Relaxed structures: Ta3La on amorphous HfO2

The learned potential PET-MAD made the oxide and the electrode by melting and quenching. DFT then relaxed the atoms toward forces of 0.1 eV/Å.

A periodic stack of oxide and electrode (Hf42La13O84Ta40), relaxed in r2SCAN:
179
Lattice="10.5 0 0 0 10.5 0 0 0 26.4443" pbc="T T T"
O 4.44 3.821 0.09
Hf 3.122 2.19 0.166
O 2.374 5.602 0.268
Hf 5.683 0.067 0.551
Hf 6.498 3.274 0.748
O 4.441 9.026 0.794
O 10.333 6.024 0.922
O 7.171 9.139 0.931
Hf 5.949 7.242 0.953
O 1.595 8.539 1.069
O 2.053 0.874 1.222
O 8.525 4.146 1.217
O 4.885 1.788 1.465
Hf 0.172 4.039 1.536
O 9.653 8.603 1.539
Hf 0.177 10.394 1.608
O 7.788 6.642 1.73
O 3.908 6.979 1.667
O 2.257 3.397 1.793
O 5.747 5.065 1.915
Hf 3.666 4.994 2.015
O 10.425 2.157 2.347
Hf 0.565 7.343 2.38
O 8.762 0.117 2.661
O 6.987 2.777 2.72
O 5.904 10.272 2.691
Hf 7.94 8.698 2.889
O 5.906 7.782 3.015
Hf 4.081 8.865 3.036
Hf 2.198 1.759 3.21
Hf 7.471 5.031 3.206
O 0.73 5.342 3.204
O 1.013 0.068 3.458
Hf 5.441 1.519 3.539
O 3.657 0.388 3.652
Hf 8.783 1.86 3.668
O 4.046 3.062 3.658
O 2.172 8.077 3.661
O 3.51 5.684 3.865
O 9.063 3.902 4.017
O 9.9 8.214 3.963
O 7.987 6.65 4.287
O 6.109 4.99 4.728
O 7.054 1.39 4.815
O 1.375 2.638 4.776
O 7.368 9.004 4.934
O 4.388 8.476 5.013
Hf 0.37 4.379 5.05
O 9.607 0.843 5.215
Hf 0.487 9.658 5.174
Hf 4.227 4.337 5.339
Hf 2.694 7.039 5.449
Hf 6.085 7.173 5.377
O 2.156 5.04 5.909
Hf 9.215 7.27 5.875
O 0.841 7.662 6.041
Hf 7.862 0.033 6.127
O 2.068 10.101 6.296
O 9.783 5.399 6.358
O 4.503 6.136 6.351
O 4.277 2.769 6.527
O 9.432 9.222 6.62
O 7.469 6.974 6.872
Hf 4.165 9.606 6.989
La 2.102 1.898 7.147
O 6.099 10.471 7.072
Ta 4.177 7.123 8.19
La 1.136 5.048 8.329
La 7.893 5.016 8.437
La 1 8.884 8.449
La 5.471 1.934 8.628
La 6.986 8.802 8.935
Ta 4.013 9.383 9.876
Ta 10.193 2.613 10.067
Ta 2.479 1.496 10.234
Ta 3.79 4.354 10.31
Ta 5.589 6.414 10.428
Ta 2.493 6.731 10.455
Ta 9.838 0.206 10.787
La 9.094 7.007 11.02
Ta 7.503 2.665 11.269
Ta 1.193 4.236 11.625
Ta 2.038 9.018 11.675
Ta 4.566 0.483 12.188
Ta 7.441 10.276 12.294
Ta 5.162 8.177 12.373
Ta 3.848 3.1 12.6
Ta 1.695 1.172 12.743
Ta 6.023 5.167 12.822
Ta 8.859 4.523 13.036
Ta 3.269 5.989 13.004
Ta 9.473 1.81 13.092
Ta 0.644 6.745 13.211
Ta 10.199 9.525 13.198
Ta 6.563 2.305 13.797
Ta 7.853 7.598 13.86
Ta 2.798 9.081 14.248
Ta 1.328 3.738 14.268
Ta 5.75 9.875 14.559
Ta 3.679 1.481 14.878
Ta 5.129 7.067 15.038
Ta 8.316 0.104 15.207
Ta 4.36 4.229 15.153
Ta 0.724 0.829 15.311
Ta 7.04 4.898 15.447
Ta 9.081 2.936 15.493
Ta 9.813 5.654 15.513
Ta 2.12 6.463 15.558
Ta 10.477 8.582 15.729
Ta 6.165 2.157 16.367
Ta 7.793 7.565 16.545
La 2.744 9.665 17.322
La 1.83 4.17 17.424
Ta 0.122 6.996 17.744
La 6.147 9.856 17.806
La 5.185 5.82 18.157
La 8.628 3.953 18.422
La 9.787 10.194 18.841
O 1.89 0.579 19.643
O 7.11 5.307 19.562
Hf 8.203 7.216 19.59
O 10.162 7.969 19.711
O 7.683 9.257 19.774
O 9.587 2.222 20.109
Hf 1.058 2.42 20.079
O 4.966 10.033 20.159
O 1.532 4.419 20.288
Hf 0.801 6.441 20.621
Hf 3.474 0.568 20.928
O 4.705 4.408 20.917
O 6.543 7.229 21.033
O 9.397 5.896 21.105
O 2.685 2.4 21.434
O 2.808 6.455 21.439
Hf 6.442 9.293 21.36
O 9.604 10.496 21.445
Hf 6.432 5.176 21.495
O 7.846 3.652 21.78
Hf 8.68 1.699 21.947
Hf 2.953 4.407 21.859
O 6.875 0.766 22.099
O 2.64 9.768 22.144
O 0.833 7.905 22.252
Hf 9.301 4.833 22.8
O 0.928 4.948 22.794
Hf 2.959 7.865 22.846
O 5.005 8.539 22.772
O 4.404 0.937 22.867
O 7.837 8.686 22.917
Hf 9.992 9.19 22.918
O 5.099 5.934 23.113
O 7.582 5.866 23.221
O 9.806 2.825 23.278
O 0.726 0.178 23.751
Hf 6.432 7.468 23.826
Hf 2.842 0.318 23.999
Hf 6.098 1.164 23.997
O 5.89 3.131 23.984
O 3.118 4.229 23.993
O 8.575 0.701 24.091
O 2.22 6.825 24.471
Hf 4.999 4.717 24.716
O 9.8 5.461 24.722
Hf 10.396 1.673 24.835
Hf 1.364 5.063 24.82
O 9.783 8.595 24.818
O 3.046 9.056 24.761
O 1.99 1.888 24.982
O 6.359 9.814 25.016
O 4.332 0.939 25.493
O 4.93 6.806 25.598
O 7.491 7.439 25.635
Hf 8.359 9.595 25.606
O 6.839 4.82 25.875
O 0.425 3.464 26.054
O 6.912 1.604 26.179
Hf 8.594 5.853 26.297
Hf 2.971 7.635 26.288
O 9.752 0.521 26.385

A periodic stack of oxide and electrode (Hf42La13O84Ta40), relaxed in r2SCAN:
179
Lattice="10.5 0 0 0 10.5 0 0 0 26.3363" pbc="T T T"
O 3.06 4.548 0.284
O 2.638 8.316 0.317
O 9.218 0.952 0.548
Hf 0.894 1.044 0.628
Hf 7.79 3.968 0.669
Hf 4.809 5.633 0.668
O 9.102 7.572 0.704
O 7.296 9.551 0.792
O 0.349 9.508 1.063
O 6.953 5.752 1.207
O 7.065 2.172 1.435
Hf 0.785 7.534 1.381
O 5.115 7.558 1.449
O 4.875 1.078 1.518
Hf 3.494 2.727 1.458
Hf 7.152 7.725 1.631
Hf 3.916 9.479 1.557
O 1.462 3.087 1.657
O 2.387 0.272 1.92
O 9.233 3.598 2.154
O 4.564 4.328 2.268
Hf 8.696 1.626 2.526
O 0.113 1.087 2.649
O 0.413 5.907 2.674
O 2.317 8.113 2.883
O 10.171 8.314 3.134
O 7.54 0.252 3.396
O 4.842 9.668 3.361
Hf 0.911 9.911 3.37
O 3.626 2.329 3.541
Hf 0.511 3.908 3.471
Hf 5.549 1.227 3.619
O 7.336 8.007 3.565
O 2.354 4.845 4.092
O 7.785 5.54 4.113
Hf 9.6 6.715 4.262
O 6.188 3.104 4.447
Hf 4.354 4.116 4.373
O 8.899 2.358 4.468
Hf 2.523 6.84 4.452
O 4.639 6.152 4.573
O 1.053 2.451 4.813
O 2.292 10.172 4.83
O 9.943 4.788 4.936
O 10.021 10.22 5.016
Hf 6.487 6.759 5.085
Hf 7.911 9.71 5.121
Hf 4.359 9.651 5.312
O 6.153 0.314 5.405
Hf 7.984 3.935 5.445
O 0.799 7.131 5.357
Hf 2.827 1.642 5.559
O 8.617 7.793 5.738
Hf 10.054 1.611 6.034
O 3.2 8.003 5.976
O 3.758 3.305 6.104
O 6.064 8.454 6.074
O 6.923 5.419 6.567
O 8.271 0.504 6.753
La 1.018 9.012 6.934
O 4.098 0.39 7
O 1.29 1.045 7.008
O 9.219 3.177 6.981
Hf 6.217 0.849 7.448
La 8.043 7.19 8.128
La 4.384 8.155 8.251
La 0.865 5.053 9.019
La 2.994 1.306 9.089
La 5.676 4.376 9.056
La 8.608 2.242 9.28
Ta 6.564 10.122 10.042
Ta 1.258 8.067 10.28
Ta 8.928 8.713 10.615
Ta 6.26 7.375 10.777
Ta 3.47 6.608 11.046
Ta 0.624 0.04 11.065
Ta 8.708 5.77 11.071
Ta 3.994 9.56 11.166
Ta 3.027 3.911 11.604
Ta 5.499 1.76 11.695
Ta 0.067 2.954 11.899
Ta 0.892 5.895 12.131
Ta 8.714 0.784 12.26
Ta 2.751 1.446 12.382
Ta 5.575 5.153 12.4
Ta 7.682 3.396 12.488
Ta 6.689 9.666 12.739
Ta 9.867 8.32 13.012
Ta 2.148 8.566 13.025
Ta 4.831 7.856 13.295
Ta 7.426 6.97 13.541
Ta 0.708 0.44 13.737
Ta 9.445 5.068 13.805
Ta 3.139 5.79 13.826
Ta 4.146 0.086 14.187
Ta 4.513 3.352 14.175
Ta 1.488 3.63 14.342
Ta 6.643 1.488 14.381
Ta 9.469 2.285 14.764
Ta 0.776 6.782 15.004
Ta 8.669 9.876 15.046
Ta 7.357 4.12 15.455
Ta 5.446 6.094 15.52
Ta 3.236 8.028 15.646
Ta 6.054 9.162 15.57
Ta 8.525 7.042 15.953
Ta 2.57 5.232 16.487
Ta 10.267 4.582 16.585
La 0.947 10.388 16.648
Ta 7.774 1.43 16.741
La 4.69 2.523 17.225
Ta 0.285 7.213 17.79
La 3.792 7.859 18.339
La 7.886 9.095 18.364
La 7.973 5.262 18.513
La 9.791 2.156 19.197
O 1.222 0.667 19.262
O 3.731 5.341 19.3
Hf 1.727 5.17 19.458
O 4.158 2.039 19.604
O 1.589 7.258 19.574
Hf 0.796 9.203 19.929
O 9.374 10.091 20.069
O 1.343 3.216 20.35
O 6.301 3.942 20.424
Hf 5.283 5.777 20.426
Hf 2.545 1.502 20.648
O 4.862 7.88 20.558
Hf 5.89 1.89 20.756
O 8.093 1.876 20.887
O 9.65 4.638 20.915
O 2.686 9.83 20.861
O 6.297 10.35 21.072
O 7.425 6.064 21.332
Hf 9.356 6.896 21.414
Hf 4.54 9.488 21.718
Hf 8.344 10.359 21.677
O 2.051 5.328 21.75
O 0.215 8.408 21.791
Hf 7.904 3.972 21.907
O 4.221 1.141 22.014
O 7.996 8.332 22.168
Hf 0.677 3.892 22.318
O 4.869 5.939 22.432
O 1.801 2.107 22.597
O 6.522 2.533 22.605
O 9.864 0.305 22.867
O 9.43 3.076 23.083
O 9.836 5.943 23.127
Hf 6.608 7.006 23.136
O 5.203 8.549 23.357
Hf 3.087 5.658 23.452
Hf 0.868 9.325 23.521
O 7.111 4.924 23.579
O 2.299 7.58 23.712
O 3.962 3.652 23.773
O 2.837 10.095 23.867
Hf 3.276 1.668 24.037
O 1.497 4.49 24.17
Hf 5.901 3.435 24.281
Hf 9.331 1.634 24.531
O 10.123 8.327 24.671
O 7.924 0.067 24.791
O 5.186 1.524 24.801
O 7.539 7.246 24.852
Hf 3.745 8.439 24.948
Hf 9.37 6.449 25.019
O 0.347 0.149 25.113
O 4.372 6.472 25.098
O 7.613 2.578 25.316
O 0.217 2.577 25.646
O 9.31 4.69 25.948
O 2.698 1.813 25.996
Hf 1.083 4.305 26.147
O 0.751 6.297 26.138
Hf 9.148 9.485 26.125
O 4.85 9.738 26.085
Hf 6.435 0.77 26.223
O 5.77 4.075 26.191

A periodic stack of oxide and electrode (Hf42La13O84Ta40), relaxed in r2SCAN:
179
Lattice="10.5 0 0 0 10.5 0 0 0 26.2668" pbc="T T T"
Hf 0.572 1.318 -0.001
Hf 5.501 1.57 -0.002
Hf 0.683 6.498 0.023
Hf 2.996 9.282 0.033
Hf 8.32 4.388 0.166
Hf 8.203 9.397 0.186
Hf 5.792 6.644 0.265
O 9.641 7.914 0.538
O 1.976 0.281 1.015
O 4.87 3.337 1.01
O 6.602 8.498 1.123
O 7.025 0.6 1.193
O 2.08 5.52 1.22
O 10.062 4.889 1.327
O 7.36 5.766 1.343
O 1.542 8.031 1.32
O 4.478 0.765 1.573
O 10.406 2.092 1.703
O 2.433 2.973 1.691
O 4.58 5.986 1.721
O 3.975 8.699 1.776
O 7.905 3.32 1.861
O 9.175 9.998 1.94
Hf 8.512 1.471 2.47
Hf 2.968 7.068 2.503
Hf 10.375 8.451 2.549
Hf 5.753 9.859 2.469
Hf 0.843 3.869 2.646
Hf 2.724 1.02 2.848
Hf 4.492 4.17 2.774
Hf 8.156 5.06 3.166
O 9.389 6.744 3.223
O 1.456 10.076 3.447
O 6.131 4.631 3.733
O 2.576 4.874 3.714
O 6.808 0.907 3.765
O 4.062 2.523 3.899
O 9.562 3.614 3.877
O 1.421 7.514 3.866
O 4.235 10.364 4.036
O 9.373 0.864 4.122
O 1.449 2.392 4.109
O 6.555 8.841 4.082
O 4.055 7.149 4.193
O 9.772 8.909 4.518
O 7.832 5.823 5.076
Hf 5.258 1.408 5.213
Hf 8.066 10.08 5.183
Hf 4.883 8.566 5.343
Hf 1.219 9.374 5.342
O 0.413 5.491 5.425
Hf 9.5 6.972 5.412
Hf 10.08 2.168 5.509
Hf 2.267 6.435 5.484
Hf 2.727 3.378 5.573
O 6.076 3.103 5.92
Hf 6.076 5.216 5.916
O 3.969 5.037 5.976
O 2.919 8.504 6.064
O 0.692 0.527 6.236
O 6.019 10.271 6.242
O 8.452 1.21 6.366
O 3.596 1.782 6.383
O 5.662 7.177 6.531
O 1.036 3.101 6.646
O 8.541 8.576 6.597
Ta 0.39 4.982 7.55
La 7.171 2.484 7.895
Ta 10.141 7.719 8.181
La 1.834 1.279 8.302
La 6.869 8.761 8.26
La 3.418 6.215 8.449
Ta 8.359 5.435 8.888
Ta 9.332 0.146 10.207
Ta 9.931 3.05 10.23
Ta 2.212 3.689 10.334
Ta 0.299 5.76 10.293
La 3.923 9.372 10.306
Ta 0.885 8.703 10.47
Ta 7.298 2.138 10.647
Ta 5.138 4.061 10.626
Ta 8.692 7.728 10.575
Ta 6.022 6.726 10.692
Ta 4.329 1.506 11.358
Ta 1.138 1.24 11.566
Ta 8.148 4.849 11.622
Ta 2.767 6.049 11.662
Ta 7.051 10.089 11.688
Ta 1.915 8.89 12.819
Ta 9.643 9.601 12.841
Ta 8.973 1.915 12.949
Ta 10.263 6.763 12.949
Ta 3.326 3.368 12.999
Ta 0.521 4.052 12.974
Ta 7.406 7.518 12.996
Ta 6.215 2.682 13.085
Ta 5.387 5.526 13.06
La 4.53 8.708 13.556
Ta 1.095 1.128 14.153
Ta 2.591 6.064 14.251
Ta 8.101 4.811 14.384
Ta 7.168 10.249 14.375
La 4.171 0.983 15.124
Ta 0.904 8.457 15.108
Ta 8.752 7.806 15.215
Ta 5.102 4.238 15.511
Ta 6.166 6.869 15.503
Ta 9.4 0.198 15.634
Ta 7.227 2.254 15.637
Ta 9.961 2.937 15.628
Ta 2.208 3.558 15.569
Ta 0.181 5.61 15.655
La 1.699 0.333 17.18
La 3.339 6.477 17.303
Ta 4.171 2.967 17.719
La 7.462 4.782 17.707
La 6.413 10.084 17.772
La 9.347 7.706 18.02
La 1.21 3.535 18.713
O 0.429 7.639 19.634
Hf 3.449 1.153 19.889
O 5.363 0.136 19.96
O 1.365 1.079 19.954
O 4.87 2.721 20.029
O 7.081 8.597 20.116
O 3.14 9.426 20.149
O 6.584 4.726 20.2
O 8.96 5.731 20.267
O 4.933 6.854 20.316
Hf 1.115 9.38 20.321
Hf 4.318 4.761 20.357
O 2.222 5.246 20.372
O 9.679 10.189 20.486
O 10.225 3.271 20.569
O 7.789 2.048 20.689
Hf 0.509 6.122 20.95
Hf 7.017 6.602 20.878
Hf 4.962 8.845 21.006
Hf 8.403 3.914 21.211
Hf 5.969 1.657 21.388
Hf 10.408 1.467 21.575
Hf 8.215 9.5 21.617
O 1.353 7.675 21.945
O 3.901 1.355 22.061
O 8.836 7.719 22.172
O 1.212 10.334 22.209
O 6.327 10.25 22.259
O 4.589 4.474 22.359
O 6.178 7.753 22.523
O 7.407 5.258 22.596
O 10.239 5.367 22.686
O 1.316 2.462 22.849
O 8.992 0.424 22.859
O 9.226 2.931 22.901
O 3.933 9.043 22.868
O 6.595 2.534 23.106
Hf 2.012 8.867 23.329
Hf 2.953 1.495 23.804
Hf 8.363 6.568 23.802
Hf 5.679 4.235 23.944
Hf 0.35 3.913 23.957
Hf 5.732 9.176 24.082
Hf 8.25 1.69 24.299
O 1.819 10.486 24.721
O 4.307 2.775 24.757
O 7.562 8.21 24.779
O 6.842 0.226 24.975
O 1.63 5.111 25.009
O 4.287 0.199 25.146
O 6.988 5.572 25.082
O 9.579 5.67 25.14
O 1.826 7.914 25.121
O 1.828 2.611 25.316
O 9.682 2.94 25.375
O 4.53 5.29 25.382
O 4.712 8.123 25.489
O 9.414 0.393 25.596
O 7.028 2.938 25.556
Hf 3.073 4.093 26.162
